Relaxed structures from a DFT study of GaMe3 adsorbed on bare Mo(110)

They can include metastable forms and reference structures, such as a clean host or a free molecule. Learned potentials proposed many of the starting structures, and made any amorphous part.

A slab (C3GaH9Mo64), relaxed in r2SCAN+rVV10 with the first 32 atoms held:
77
Lattice="10.8912 0 0 -3.6304 10.2683 0 0 0 28" pbc="T T F"
Mo 0.908 1.284 5
Mo 3.63 1.284 5
Mo 6.353 1.284 5
Mo 9.076 1.284 5
Mo 0 3.851 5
Mo 2.723 3.851 5
Mo 5.446 3.851 5
Mo 8.168 3.851 5
Mo -0.908 6.418 5
Mo 1.815 6.418 5
Mo 4.538 6.418 5
Mo 7.261 6.418 5
Mo -1.815 8.985 5
Mo 0.908 8.985 5
Mo 3.63 8.985 5
Mo 6.353 8.985 5
Mo 0 0 7.223
Mo 2.723 0 7.223
Mo 5.446 0 7.223
Mo 8.168 0 7.223
Mo -0.908 2.567 7.223
Mo 1.815 2.567 7.223
Mo 4.538 2.567 7.223
Mo 7.261 2.567 7.223
Mo -1.815 5.134 7.223
Mo 0.908 5.134 7.223
Mo 3.63 5.134 7.223
Mo 6.353 5.134 7.223
Mo -2.723 7.701 7.223
Mo 0 7.701 7.223
Mo 2.723 7.701 7.223
Mo 5.446 7.701 7.223
Mo 0.894 1.276 9.435
Mo 9.075 1.282 9.448
Mo 4.542 6.425 9.441
Mo 3.629 8.989 9.445
Mo 3.623 1.287 9.455
Mo 6.336 1.296 9.457
Mo 2.742 3.837 9.47
Mo 8.169 3.848 9.453
Mo -0.001 3.853 9.455
Mo 5.426 3.861 9.47
Mo -0.905 6.417 9.452
Mo 1.827 6.406 9.465
Mo 7.265 6.412 9.452
Mo -1.812 8.986 9.456
Mo 0.909 8.985 9.451
Mo 6.352 8.978 9.459
Mo -0.003 0.007 11.581
Mo 8.171 0.004 11.582
Mo 1.773 2.527 11.569
Mo 7.285 2.571 11.564
Mo 9.981 2.563 11.588
Mo -1.81 5.136 11.594
Mo 0.88 5.139 11.58
Mo 6.376 5.162 11.568
Mo -2.71 7.699 11.595
Mo -0.009 7.698 11.593
Mo 2.713 7.726 11.566
Mo 5.459 7.718 11.563
Mo -0.918 10.25 11.582
Mo 1.813 10.249 11.562
Mo 4.544 2.553 11.742
Mo 3.663 5.17 11.701
H 5.538 1.934 13.494
H 3.837 6.352 13.552
Ga 3.02 3.557 13.795
C 4.769 2.443 14.148
C 3.502 5.514 14.213
H 2.608 5.887 14.716
H 4.375 1.633 14.764
H 5.363 3.132 14.751
H 1.395 1.894 14.933
H 4.326 5.419 14.925
C 1.678 2.932 15.108
H 0.783 3.553 15.068
H 2.128 3.014 16.102

A slab (C3GaH9Mo64), relaxed in r2SCAN+rVV10 with the first 32 atoms held:
77
Lattice="10.8912 0 0 -3.6304 10.2683 0 0 0 28" pbc="T T F"
Mo 0.908 1.284 5
Mo 3.63 1.284 5
Mo 6.353 1.284 5
Mo 9.076 1.284 5
Mo 0 3.851 5
Mo 2.723 3.851 5
Mo 5.446 3.851 5
Mo 8.168 3.851 5
Mo -0.908 6.418 5
Mo 1.815 6.418 5
Mo 4.538 6.418 5
Mo 7.261 6.418 5
Mo -1.815 8.985 5
Mo 0.908 8.985 5
Mo 3.63 8.985 5
Mo 6.353 8.985 5
Mo 0 0 7.223
Mo 2.723 0 7.223
Mo 5.446 0 7.223
Mo 8.168 0 7.223
Mo -0.908 2.567 7.223
Mo 1.815 2.567 7.223
Mo 4.538 2.567 7.223
Mo 7.261 2.567 7.223
Mo -1.815 5.134 7.223
Mo 0.908 5.134 7.223
Mo 3.63 5.134 7.223
Mo 6.353 5.134 7.223
Mo -2.723 7.701 7.223
Mo 0 7.701 7.223
Mo 2.723 7.701 7.223
Mo 5.446 7.701 7.223
Mo 0.906 1.28 9.447
Mo 6.355 1.282 9.442
Mo 8.167 3.851 9.446
Mo -0.908 6.418 9.443
Mo 4.54 6.42 9.447
Mo 7.264 6.417 9.45
Mo -1.813 8.982 9.45
Mo 0.906 8.986 9.446
Mo 3.615 1.288 9.454
Mo 9.069 1.285 9.457
Mo 0.014 3.842 9.469
Mo 2.731 3.844 9.46
Mo 5.436 3.864 9.454
Mo 1.828 6.407 9.469
Mo 3.626 8.991 9.457
Mo 6.353 8.985 9.46
Mo 0.878 5.156 11.549
Mo 5.441 0.007 11.582
Mo 8.166 0.001 11.589
Mo 4.547 2.56 11.572
Mo 7.253 2.569 11.582
Mo 9.953 2.572 11.567
Mo 6.356 5.136 11.582
Mo 9.062 5.144 11.586
Mo -2.709 7.692 11.589
Mo -0.013 7.712 11.586
Mo 2.708 7.728 11.567
Mo 5.455 7.711 11.567
Mo -0.909 10.266 11.582
Mo 7.255 10.257 11.567
Mo 1.82 2.538 11.735
Mo 3.662 5.14 11.734
H 0.6 2.315 13.516
H 3.459 6.356 13.514
Ga 3.344 3.411 13.859
C 1.386 2.767 14.18
C 3.34 5.467 14.189
H 0.898 3.626 14.644
H 2.387 5.635 14.694
H 1.546 1.979 14.919
H 4.167 5.585 14.893
H 4.468 1.495 15.162
H 5.51 2.93 15.166
C 4.481 2.582 15.252
H 4.093 2.861 16.235

A slab (C3GaH9Mo64), relaxed in r2SCAN+rVV10 with the first 32 atoms held:
77
Lattice="10.8912 0 0 -3.6304 10.2683 0 0 0 28" pbc="T T F"
Mo 0.908 1.284 5
Mo 3.63 1.284 5
Mo 6.353 1.284 5
Mo 9.076 1.284 5
Mo 0 3.851 5
Mo 2.723 3.851 5
Mo 5.446 3.851 5
Mo 8.168 3.851 5
Mo -0.908 6.418 5
Mo 1.815 6.418 5
Mo 4.538 6.418 5
Mo 7.261 6.418 5
Mo -1.815 8.985 5
Mo 0.908 8.985 5
Mo 3.63 8.985 5
Mo 6.353 8.985 5
Mo 0 0 7.223
Mo 2.723 0 7.223
Mo 5.446 0 7.223
Mo 8.168 0 7.223
Mo -0.908 2.567 7.223
Mo 1.815 2.567 7.223
Mo 4.538 2.567 7.223
Mo 7.261 2.567 7.223
Mo -1.815 5.134 7.223
Mo 0.908 5.134 7.223
Mo 3.63 5.134 7.223
Mo 6.353 5.134 7.223
Mo -2.723 7.701 7.223
Mo 0 7.701 7.223
Mo 2.723 7.701 7.223
Mo 5.446 7.701 7.223
Mo 6.352 1.263 9.432
Mo 5.428 3.859 9.445
Mo 8.173 3.854 9.445
Mo -0.897 6.428 9.425
Mo 7.261 6.428 9.447
Mo -1.815 8.987 9.447
Mo 0.907 8.982 9.448
Mo 0.894 1.279 9.459
Mo 3.621 1.279 9.455
Mo 9.081 1.279 9.463
Mo 0.011 3.855 9.456
Mo 2.718 3.85 9.457
Mo 1.827 6.41 9.468
Mo 4.554 6.421 9.452
Mo 3.619 8.977 9.451
Mo 6.344 8.992 9.469
Mo 2.72 0.025 11.59
Mo 5.475 0.008 11.582
Mo 8.187 0.036 11.649
Mo 4.587 2.541 11.581
Mo 1.851 2.582 11.615
Mo 7.197 2.557 11.562
Mo -1.78 5.144 11.584
Mo 0.879 5.139 11.623
Mo 3.627 5.104 11.634
Mo 6.336 5.124 11.642
Mo -0.002 7.692 11.563
Mo 2.715 7.725 11.585
Mo 5.446 7.678 11.579
Mo 8.151 7.7 11.583
Mo -3.597 10.253 11.614
Mo 9.913 2.573 11.683
C 2.105 4.266 13.342
C 9.745 0.773 13.367
Ga 7.991 4.024 13.622
H 2.065 3.218 13.734
H 3.071 4.669 13.74
H 8.777 0.397 13.778
H 9.823 1.814 13.772
H 10.531 0.196 13.898
H 1.321 4.81 13.909
C 8.021 3.694 15.556
H 7.866 2.632 15.757
H 8.978 4.002 15.978
H 7.223 4.261 16.036

The free adsorbate (C3GaH9), relaxed in r2SCAN+rVV10:
13
C3GaH9
Ga -0.013 0.009 -0.013
C 1.579 -1.111 -0.245
H 1.736 -1.285 -1.314
H 1.463 -2.09 0.223
H 2.482 -0.638 0.142
C 0.187 1.954 0.134
H 0.534 2.203 1.142
H -0.746 2.491 -0.037
H 0.943 2.328 -0.558
C -1.779 -0.833 0.097
H -1.833 -1.744 -0.502
H -1.969 -1.123 1.135
H -2.583 -0.161 -0.205

A slab (C3GaH9Mo64), relaxed in rev-vdW-DF2 with the first 32 atoms held:
77
Lattice="10.9054 0 0 -3.6351 10.2817 0 0 0 28.0364" pbc="T T F"
Mo 0.909 1.286 5.007
Mo 3.635 1.286 5.007
Mo 6.361 1.286 5.007
Mo 9.088 1.286 5.007
Mo 0 3.856 5.007
Mo 2.727 3.856 5.007
Mo 5.453 3.856 5.007
Mo 8.179 3.856 5.007
Mo -0.909 6.426 5.007
Mo 1.817 6.426 5.007
Mo 4.544 6.426 5.007
Mo 7.27 6.426 5.007
Mo -1.817 8.997 5.007
Mo 0.909 8.997 5.007
Mo 3.635 8.997 5.007
Mo 6.361 8.997 5.007
Mo 0 0 7.232
Mo 2.727 0 7.232
Mo 5.453 0 7.232
Mo 8.179 0 7.232
Mo -0.909 2.57 7.232
Mo 1.817 2.57 7.232
Mo 4.544 2.57 7.232
Mo 7.27 2.57 7.232
Mo -1.817 5.141 7.232
Mo 0.909 5.141 7.232
Mo 3.635 5.141 7.232
Mo 6.361 5.141 7.232
Mo -2.727 7.711 7.232
Mo 0 7.711 7.232
Mo 2.727 7.711 7.232
Mo 5.453 7.711 7.232
Mo 0.909 1.286 9.458
Mo 3.645 1.279 9.47
Mo 6.378 1.273 9.492
Mo 9.071 1.295 9.48
Mo 5.462 3.848 9.47
Mo 0.001 3.851 9.465
Mo 2.725 3.857 9.457
Mo 8.179 3.861 9.456
Mo -0.906 6.424 9.471
Mo 1.822 6.427 9.465
Mo 4.543 6.426 9.458
Mo 7.272 6.43 9.456
Mo -1.821 8.993 9.456
Mo 0.904 8.995 9.456
Mo 3.62 9.009 9.48
Mo 6.351 9.004 9.457
Mo 0.025 0.004 11.575
Mo -0.89 2.594 11.589
Mo 1.812 2.579 11.607
Mo 4.512 2.593 11.569
Mo 0.92 5.133 11.611
Mo 3.625 5.143 11.607
Mo -1.808 5.155 11.587
Mo 6.354 5.167 11.579
Mo -0.01 7.697 11.587
Mo 2.711 7.686 11.589
Mo 5.457 7.686 11.575
Mo 8.177 7.713 11.594
Mo -0.936 10.28 11.579
Mo 7.293 2.623 11.691
Mo 1.775 10.242 11.691
Mo 4.585 10.253 11.695
H 5.527 9.586 13.53
H 7.334 3.7 13.651
H 0.773 9.846 13.652
Ga 6.832 0.952 13.804
C 4.826 10.083 14.27
C 5.103 0.073 14.377
C 7.086 2.875 14.376
H 9.123 0.444 14.868
H 4.49 0.839 14.871
H 6.16 3.199 14.871
H 4.441 9.244 14.869
H 7.931 2.884 15.081
H 1.742 9.555 15.082

A slab (C3GaH9Mo64), relaxed in vdW-DF2 with the first 32 atoms held:
77
Lattice="11.1831 0 0 -3.7277 10.5435 0 0 0 28.7504" pbc="T T F"
Mo 0.932 1.318 5.134
Mo 3.727 1.318 5.134
Mo 6.523 1.318 5.134
Mo 9.319 1.318 5.134
Mo 0 3.954 5.134
Mo 2.796 3.954 5.134
Mo 5.592 3.954 5.134
Mo 8.387 3.954 5.134
Mo -0.932 6.59 5.134
Mo 1.864 6.59 5.134
Mo 4.66 6.59 5.134
Mo 7.456 6.59 5.134
Mo -1.864 9.226 5.134
Mo 0.932 9.226 5.134
Mo 3.727 9.226 5.134
Mo 6.523 9.226 5.134
Mo 0 0 7.417
Mo 2.796 0 7.417
Mo 5.592 0 7.417
Mo 8.387 0 7.417
Mo -0.932 2.636 7.417
Mo 1.864 2.636 7.417
Mo 4.66 2.636 7.417
Mo 7.456 2.636 7.417
Mo -1.864 5.272 7.417
Mo 0.932 5.272 7.417
Mo 3.727 5.272 7.417
Mo 6.523 5.272 7.417
Mo -2.796 7.907 7.417
Mo 0 7.907 7.417
Mo 2.796 7.907 7.417
Mo 5.592 7.907 7.417
Mo 0.923 1.32 9.713
Mo 3.725 1.312 9.701
Mo 6.526 1.312 9.725
Mo 9.32 1.317 9.725
Mo 0.001 3.966 9.703
Mo 2.795 3.952 9.708
Mo 5.589 3.959 9.702
Mo 8.399 3.959 9.699
Mo -0.93 6.588 9.712
Mo 1.867 6.586 9.714
Mo 4.659 6.592 9.706
Mo 7.458 6.593 9.705
Mo -1.867 9.222 9.698
Mo 0.93 9.216 9.697
Mo 3.715 9.227 9.711
Mo 6.518 9.234 9.718
Mo 2.779 0.015 11.872
Mo 1.887 2.638 11.883
Mo 4.643 2.647 11.908
Mo 10.218 2.621 11.93
Mo 7.402 2.68 11.936
Mo 9.32 5.239 11.89
Mo 0.925 5.268 11.899
Mo 3.724 5.273 11.902
Mo 6.514 5.281 11.885
Mo 0.001 7.916 11.879
Mo 2.808 7.912 11.897
Mo 5.591 7.902 11.886
Mo 8.379 7.914 11.889
Mo -3.696 10.526 11.936
Mo 1.889 10.53 11.941
Mo 8.393 0.02 11.964
C 10.115 0.834 13.806
H 9.163 0.415 14.186
Ga 6.303 1.451 14.195
H 10.126 1.887 14.155
H 10.911 0.327 14.375
H 7.966 3.476 14.922
H 1.131 9.805 14.9
C 5.39 0.062 15.41
C 7.344 2.736 15.421
H 4.684 0.627 16.024
H 6.583 3.254 16.01
H 2.442 10.18 16.046
H 7.961 2.124 16.084

A slab (C3GaH9Mo64), relaxed in rev-vdW-DF2 with the first 32 atoms held:
77
Lattice="10.9054 0 0 -3.6351 10.2817 0 0 0 28.0364" pbc="T T F"
Mo 0.909 1.286 5.007
Mo 3.635 1.286 5.007
Mo 6.361 1.286 5.007
Mo 9.088 1.286 5.007
Mo 0 3.856 5.007
Mo 2.727 3.856 5.007
Mo 5.453 3.856 5.007
Mo 8.179 3.856 5.007
Mo -0.909 6.426 5.007
Mo 1.817 6.426 5.007
Mo 4.544 6.426 5.007
Mo 7.27 6.426 5.007
Mo -1.817 8.997 5.007
Mo 0.909 8.997 5.007
Mo 3.635 8.997 5.007
Mo 6.361 8.997 5.007
Mo 0 0 7.232
Mo 2.727 0 7.232
Mo 5.453 0 7.232
Mo 8.179 0 7.232
Mo -0.909 2.57 7.232
Mo 1.817 2.57 7.232
Mo 4.544 2.57 7.232
Mo 7.27 2.57 7.232
Mo -1.817 5.141 7.232
Mo 0.909 5.141 7.232
Mo 3.635 5.141 7.232
Mo 6.361 5.141 7.232
Mo -2.727 7.711 7.232
Mo 0 7.711 7.232
Mo 2.727 7.711 7.232
Mo 5.453 7.711 7.232
Mo 6.361 1.264 9.442
Mo -0.898 6.436 9.436
Mo 0.895 1.281 9.47
Mo 3.627 1.281 9.467
Mo 9.094 1.282 9.472
Mo 0.011 3.861 9.467
Mo 2.721 3.856 9.466
Mo 5.433 3.866 9.455
Mo 8.184 3.859 9.457
Mo 1.83 6.417 9.48
Mo 4.56 6.429 9.463
Mo 7.269 6.436 9.458
Mo -1.817 8.998 9.458
Mo 0.908 8.994 9.461
Mo 3.624 8.99 9.462
Mo 6.351 9.005 9.48
Mo 2.725 0.024 11.606
Mo 5.481 0.007 11.6
Mo 4.593 2.541 11.593
Mo 1.854 2.589 11.628
Mo 7.209 2.564 11.576
Mo -1.784 5.149 11.598
Mo 0.872 5.15 11.636
Mo 3.632 5.108 11.648
Mo -0.005 7.705 11.578
Mo 2.722 7.733 11.597
Mo 5.451 7.691 11.594
Mo 8.164 7.708 11.596
Mo -3.594 10.263 11.626
Mo 8.196 0.038 11.662
Mo 9.927 2.57 11.69
Mo 6.339 5.136 11.654
C 9.758 0.78 13.375
C 2.099 4.278 13.355
Ga 7.959 4.056 13.665
H 8.784 0.394 13.789
H 9.835 1.829 13.784
H 2.059 3.222 13.751
H 3.071 4.687 13.757
H 10.553 0.201 13.909
H 1.307 4.826 13.923
C 8.016 3.743 15.62
H 8.06 2.665 15.827
H 7.11 4.159 16.081
H 8.899 4.233 16.052

A slab (C3GaH9Mo64), relaxed in vdW-DF2 with the first 32 atoms held:
77
Lattice="11.1831 0 0 -3.7277 10.5435 0 0 0 28.7504" pbc="T T F"
Mo 0.932 1.318 5.134
Mo 3.727 1.318 5.134
Mo 6.523 1.318 5.134
Mo 9.319 1.318 5.134
Mo 0 3.954 5.134
Mo 2.796 3.954 5.134
Mo 5.592 3.954 5.134
Mo 8.387 3.954 5.134
Mo -0.932 6.59 5.134
Mo 1.864 6.59 5.134
Mo 4.66 6.59 5.134
Mo 7.456 6.59 5.134
Mo -1.864 9.226 5.134
Mo 0.932 9.226 5.134
Mo 3.727 9.226 5.134
Mo 6.523 9.226 5.134
Mo 0 0 7.417
Mo 2.796 0 7.417
Mo 5.592 0 7.417
Mo 8.387 0 7.417
Mo -0.932 2.636 7.417
Mo 1.864 2.636 7.417
Mo 4.66 2.636 7.417
Mo 7.456 2.636 7.417
Mo -1.864 5.272 7.417
Mo 0.932 5.272 7.417
Mo 3.727 5.272 7.417
Mo 6.523 5.272 7.417
Mo -2.796 7.907 7.417
Mo 0 7.907 7.417
Mo 2.796 7.907 7.417
Mo 5.592 7.907 7.417
Mo 0.921 1.313 9.718
Mo 3.718 1.312 9.709
Mo 6.526 1.297 9.687
Mo 9.325 1.314 9.719
Mo 0.007 3.96 9.714
Mo 2.788 3.956 9.716
Mo 5.572 3.962 9.696
Mo 8.39 3.959 9.703
Mo -0.917 6.598 9.681
Mo 1.875 6.58 9.724
Mo 4.676 6.588 9.71
Mo 7.458 6.601 9.702
Mo -1.867 9.23 9.703
Mo 0.93 9.225 9.705
Mo 3.717 9.22 9.708
Mo 6.514 9.236 9.723
Mo 2.785 0.029 11.898
Mo 5.622 0.007 11.895
Mo 4.707 2.606 11.88
Mo 7.398 2.627 11.881
Mo 1.907 2.653 11.918
Mo 3.739 5.242 11.946
Mo -1.814 5.267 11.903
Mo 0.901 5.282 11.944
Mo -0.002 7.898 11.872
Mo 2.791 7.931 11.889
Mo 5.59 7.884 11.886
Mo 8.37 7.911 11.884
Mo -3.701 10.53 11.937
Mo 8.395 0.035 11.955
Mo 10.183 2.639 11.964
Mo 6.487 5.27 11.957
C 10.048 0.754 13.814
C 2.092 4.423 13.787
Ga 8.084 4.244 14.031
H 2.059 3.373 14.144
H 9.067 0.38 14.176
H 10.114 1.793 14.191
H 3.062 4.818 14.155
H 10.808 0.181 14.371
H 1.32 4.956 14.366
C 8.222 3.841 16.013
H 8.163 2.763 16.169
H 9.172 4.215 16.398
H 7.4 4.328 16.54
